Relaxed structures from a DFT study of an adlayer of NH2 on Si-terminated NbSi2(10-12)

They can include metastable forms and reference structures, such as a clean host or a free molecule. Learned potentials proposed many of the starting structures, and made any amorphous part.

A slab (H48N24Nb27Si60), relaxed in rev-vdW-DF2 with the first 45 atoms held:
159
Lattice="14.3393 0 0 -4.658 10.7008 0 0 0 25" pbc="T T F"
Si 10.837 1.617 6
Si 6.56 2.243 6.037
Si -0.275 5.184 6
Si 9.787 5.81 6.037
Si 2.952 8.751 6
Si -1.325 9.377 6.037
Si 13.782 0.504 6.487
Si 2.67 4.071 6.487
Si 5.897 7.638 6.487
Nb 8.364 0.541 6.881
Si 4.105 1.081 6.863
Nb 11.592 4.108 6.881
Si 7.332 4.648 6.863
Nb 0.479 7.674 6.881
Si 10.559 8.215 6.863
Nb 0.284 2.986 7.313
Nb 3.511 6.553 7.313
Nb 6.738 10.12 7.313
Nb 1.702 0.082 7.744
Nb 4.929 3.648 7.744
Nb 8.156 7.215 7.744
Si 9.119 3.031 7.763
Si -1.993 6.598 7.763
Si 1.234 10.165 7.763
Si 12.238 1.901 8.138
Si 1.126 5.468 8.138
Si 4.353 9.035 8.138
Si 6.803 2.023 8.588
Si 2.526 2.649 8.626
Si 10.03 5.59 8.588
Si 5.753 6.216 8.626
Si -1.082 9.157 8.588
Si 8.981 9.783 8.626
Si 9.748 0.911 9.076
Si -1.364 4.478 9.076
Si 1.863 8.045 9.076
Nb 4.331 0.947 9.47
Si 0.071 1.487 9.451
Nb 7.558 4.514 9.47
Si 3.298 5.054 9.451
Nb 10.785 8.081 9.47
Si 6.525 8.621 9.451
Nb 10.589 3.393 9.901
Nb -0.523 6.96 9.901
Nb 2.704 10.526 9.901
Si 5.069 3.427 10.32
Si -2.764 10.594 10.332
Nb 12.003 0.492 10.364
Nb 0.918 4.056 10.351
Si 8.302 6.976 10.377
Nb 4.1 7.628 10.364
Si 8.041 2.31 10.649
Si 11.43 5.826 10.706
Si 0.327 9.445 10.733
Si 9.303 9.553 11.117
Si 12.948 3.027 11.222
Si 6.033 6.035 11.215
Si 1.723 6.683 11.222
Si 2.765 2.487 11.303
Si 4.995 10.238 11.264
Si -2.151 8.47 11.577
Si 5.648 1.407 11.658
Si 8.95 4.904 11.727
Si 10.004 2.003 11.897
Nb 3.617 4.962 11.902
Nb 0.325 1.225 12.116
Si -0.645 5.435 12.073
Nb 6.756 8.579 12.123
Si 2.4 9.115 12.159
Nb 3.402 0.174 12.435
Nb 6.603 3.797 12.378
Nb 9.887 7.31 12.384
Nb 7.899 0.902 12.813
Nb 11.27 4.253 12.85
Si 4.302 7.832 12.927
Nb -0.016 8.115 12.982
H 11.469 1.141 13.197
Si 8.285 10.347 13.166
Si 1.522 5.192 13.347
Si -2.245 6.582 13.519
N 11.522 2.034 13.732
Si 4.438 3.289 13.783
Si 8.395 3.025 14.126
H 6.02 5.74 14.095
Si 5.387 9.486 14.138
Si -3.439 10.341 14.072
H 5.811 1.4 14.229
N 3.567 1.719 14.178
N 6.878 5.198 14.229
Si 8.27 6.387 14.167
H 2.564 1.928 14.282
Si 13.256 2.31 14.252
H 4.046 5.674 14.293
N 7.167 7.745 14.289
N 10.183 8.67 14.321
N -1.699 9.671 14.271
H 1.023 3.12 14.374
N 3.967 6.7 14.443
H -1.786 8.645 14.397
H 10.894 1.931 14.531
N -1.568 4.058 14.506
N 9.106 0.229 14.642
N 6.46 0.677 14.587
H -0.704 4.602 14.583
N 9.92 3.892 14.681
Si 1.109 9.757 14.71
N 1.182 4.075 14.761
H 7.607 8.566 14.761
H 9.313 8.781 14.848
H 3.329 8.869 14.814
H 6.406 7.461 14.912
H 10.796 8.123 14.961
N 8.092 10.241 15.027
H 9.695 0.936 15.088
H 3.865 1.308 15.075
H 6.817 4.694 15.121
Si 2.089 6.855 15.062
H -1.272 10.037 15.139
H 9.623 4.736 15.224
H 4.605 7.021 15.204
H -0.196 6.346 15.263
N -2.47 6.702 15.341
N 0.305 7.237 15.282
H 8.436 0.012 15.386
H 11.942 0.01 15.44
H 6.88 1.083 15.438
H 10.397 3.341 15.413
H 2.017 4.042 15.357
H 12.307 4.152 15.417
N 2.467 8.691 15.384
N 4.633 3.654 15.595
H 8.924 10.5 15.578
H 11.113 6.109 15.691
N 1.152 0.257 15.771
N 7.765 2.889 15.835
H 1.119 1.266 15.913
H 4.94 4.576 15.911
N 8.8 6.178 15.915
N 5.513 8.867 15.901
H 6.75 2.921 16
N 13.121 2.091 16.065
H -1.773 6.825 16.07
H 0.003 7.728 16.134
H 3.878 3.354 16.22
H 9.354 6.958 16.276
H 6.439 8.806 16.333
N 0.23 10.113 16.288
H 2.687 8.764 16.387
H -2.86 10.543 16.447
H 13.515 1.278 16.536
H -0.825 2.912 16.534
H 8.247 3.37 16.596
H 8.047 6 16.588
H 4.938 9.407 16.554
N 2.434 6.255 16.697
H 5.283 0.188 16.826
H 3.31 5.763 16.87
H -0.057 9.395 16.956
H 1.679 5.732 17.139
